Relaxed structures from a DFT study of B2H6 adsorbed on a free monolayer of MoS2

They can include metastable forms and reference structures, such as a clean host or a free molecule. Learned potentials proposed many of the starting structures, and made any amorphous part.

A slab (B2H6Mo16S32), relaxed in r2SCAN+rVV10 with the first atom held:
56
Lattice="12.6927 0 0 -6.3464 10.9922 0 0 0 24" pbc="T T F"
S 1.587 0.916 5
S 4.761 0.916 5.001
S 7.933 0.916 5.002
S 11.106 0.916 5.001
S 0 3.665 5.002
S 3.174 3.665 5.002
S 6.347 3.665 5.002
S 9.52 3.665 5.002
S -1.587 6.413 5.001
S 1.587 6.412 5.002
S 4.761 6.413 5.001
S 7.933 6.412 5.002
S -3.173 9.161 5.002
S 0.001 9.16 5.002
S 3.173 9.16 5.002
S 6.347 9.161 5.002
Mo 0.001 1.831 6.555
Mo 3.174 1.831 6.555
Mo 6.347 1.833 6.557
Mo 9.52 1.833 6.557
Mo -1.587 4.582 6.557
Mo 1.587 4.581 6.559
Mo 4.762 4.582 6.557
Mo 7.934 4.58 6.558
Mo -3.173 7.329 6.557
Mo 0 7.328 6.557
Mo 3.174 7.328 6.557
Mo 6.347 7.329 6.557
Mo -4.759 10.077 6.557
Mo -1.586 10.076 6.557
Mo 1.587 10.076 6.558
Mo 4.76 10.076 6.557
S 1.587 0.917 8.112
S 4.76 0.916 8.112
S 7.933 0.916 8.113
S 11.107 0.916 8.112
S -0.003 3.662 8.11
S 3.177 3.662 8.109
S 6.347 3.665 8.113
S 9.52 3.665 8.113
S -1.586 6.413 8.113
S 1.587 6.415 8.112
S 4.761 6.413 8.113
S 7.933 6.413 8.113
S -3.173 9.161 8.113
S 0 9.16 8.113
S 3.174 9.16 8.113
S 6.347 9.161 8.112
H 1.59 4.197 10.542
H 0.139 5.515 11.105
H 3.036 5.524 11.095
B 0.716 4.537 11.46
B 2.468 4.543 11.455
H 0.135 3.561 11.812
H 3.057 3.57 11.802
H 1.594 4.863 12.384

A slab (B2H6Mo16S32), relaxed in r2SCAN+rVV10 with the first atom held:
56
Lattice="12.6927 0 0 -6.3464 10.9922 0 0 0 24" pbc="T T F"
S 1.587 0.916 5
S 4.76 0.916 5.001
S 7.933 0.916 5
S 11.107 0.916 5
S 0.001 3.663 5
S 3.173 3.664 5.002
S 6.346 3.664 5.002
S 9.519 3.663 5
S -1.587 6.412 5
S 1.587 6.412 5.001
S 4.76 6.412 5.002
S 7.933 6.412 5.001
S -3.173 9.16 5
S 0 9.16 5
S 3.174 9.159 5
S 6.346 9.159 5
Mo 0 1.832 6.556
Mo 3.173 1.832 6.556
Mo 6.347 1.831 6.556
Mo 9.52 1.832 6.556
Mo -1.586 4.578 6.554
Mo 1.587 4.58 6.556
Mo 4.76 4.58 6.557
Mo 7.934 4.58 6.556
Mo -3.174 7.328 6.556
Mo 0.001 7.327 6.555
Mo 3.173 7.328 6.556
Mo 6.347 7.328 6.556
Mo -4.76 10.076 6.554
Mo -1.587 10.076 6.556
Mo 1.589 10.077 6.554
Mo 4.76 10.076 6.556
S 1.587 0.915 8.111
S 4.76 0.915 8.112
S 7.934 0.915 8.111
S 11.107 0.916 8.111
S 0 3.663 8.111
S 3.173 3.663 8.112
S 6.347 3.663 8.112
S 9.52 3.663 8.111
S -1.587 6.409 8.108
S 1.586 6.412 8.112
S 4.76 6.412 8.112
S 7.933 6.412 8.112
S -3.175 9.161 8.11
S 0.003 9.162 8.107
S 3.174 9.161 8.111
S 6.347 9.16 8.111
H -1.216 8.044 10.597
H -3.126 7.466 11.018
H -1.698 9.979 11.022
B -2.026 7.495 11.472
B -1.16 9.018 11.474
H -1.505 6.522 11.913
H -0.058 9.067 11.917
H -1.95 8.458 12.365

A slab (B2H6Mo16S32), relaxed in r2SCAN+rVV10 with the first atom held:
56
Lattice="12.6927 0 0 -6.3464 10.9922 0 0 0 24" pbc="T T F"
S 1.587 0.916 5
S 4.761 0.916 5.001
S 7.934 0.916 5.001
S 11.105 0.916 5
S 0 3.666 5.001
S 3.174 3.665 5.003
S 6.347 3.666 5.002
S 9.52 3.665 5.002
S -1.586 6.413 5.003
S 1.587 6.412 5.004
S 4.76 6.412 5.004
S 7.933 6.413 5.003
S -3.173 9.159 5.002
S 0.001 9.159 5.003
S 3.173 9.159 5.003
S 6.346 9.159 5.002
Mo -0.002 1.833 6.554
Mo 3.174 1.833 6.556
Mo 6.349 1.833 6.555
Mo 9.52 1.832 6.557
Mo -1.586 4.581 6.558
Mo 1.587 4.58 6.559
Mo 4.76 4.58 6.559
Mo 7.933 4.581 6.558
Mo -3.173 7.328 6.559
Mo 0 7.328 6.559
Mo 3.174 7.328 6.559
Mo 6.347 7.328 6.559
Mo -4.76 10.075 6.556
Mo -1.586 10.075 6.557
Mo 1.587 10.076 6.558
Mo 4.76 10.077 6.558
S 1.582 0.917 8.105
S 4.764 0.916 8.107
S 7.934 0.917 8.113
S 11.107 0.917 8.112
S 0 3.663 8.113
S 3.173 3.662 8.115
S 6.347 3.663 8.114
S 9.52 3.664 8.113
S -1.586 6.412 8.114
S 1.587 6.412 8.114
S 4.76 6.412 8.115
S 7.933 6.412 8.114
S -3.173 9.161 8.114
S 0 9.161 8.114
S 3.174 9.161 8.114
S 6.347 9.161 8.114
H 3.148 0.648 10.54
H -4.673 10.438 11.271
H -1.779 10.406 11.32
B 4.005 0.445 11.511
B 2.253 0.464 11.481
H 1.676 1.488 11.663
H 4.597 1.456 11.712
H 3.111 0.28 12.463

A slab (B2H6Mo16S32), relaxed in r2SCAN+rVV10 with the first atom held:
56
Lattice="12.6927 0 0 -6.3464 10.9922 0 0 0 24" pbc="T T F"
S 1.587 0.916 5
S 4.76 0.917 5.001
S 7.933 0.917 5.001
S 11.106 0.917 5
S -0.001 3.665 4.999
S 3.174 3.665 4.999
S 6.347 3.666 5
S 9.519 3.665 5
S -1.588 6.415 5
S 1.587 6.414 5
S 4.761 6.415 5
S 7.933 6.414 5.002
S -3.174 9.162 5.002
S 0 9.162 5.001
S 3.173 9.162 5.001
S 6.347 9.162 5.002
Mo 0 1.833 6.554
Mo 3.173 1.833 6.555
Mo 6.346 1.834 6.556
Mo 9.52 1.834 6.556
Mo -1.588 4.582 6.554
Mo 1.587 4.581 6.554
Mo 4.761 4.582 6.554
Mo 7.933 4.582 6.556
Mo -3.173 7.33 6.557
Mo -0.002 7.33 6.555
Mo 3.175 7.33 6.555
Mo 6.347 7.33 6.557
Mo -4.76 10.078 6.558
Mo -1.587 10.078 6.557
Mo 1.587 10.078 6.557
Mo 4.76 10.078 6.557
S 1.586 0.92 8.113
S 4.759 0.918 8.112
S 7.933 0.918 8.112
S 11.107 0.918 8.112
S -0.002 3.664 8.107
S 3.175 3.665 8.108
S 6.346 3.666 8.111
S 9.52 3.666 8.111
S -1.586 6.413 8.112
S 1.586 6.416 8.107
S 4.76 6.413 8.112
S 7.933 6.413 8.112
S -3.173 9.162 8.113
S 0 9.161 8.112
S 3.173 9.161 8.112
S 6.346 9.162 8.113
H 1.546 4.543 10.514
H 2.652 5.994 11.421
H 2.561 3.086 11.507
B 1.541 3.698 11.519
B 1.596 5.449 11.462
H 0.576 6.06 11.467
H 0.485 3.153 11.554
H 1.591 4.602 12.472
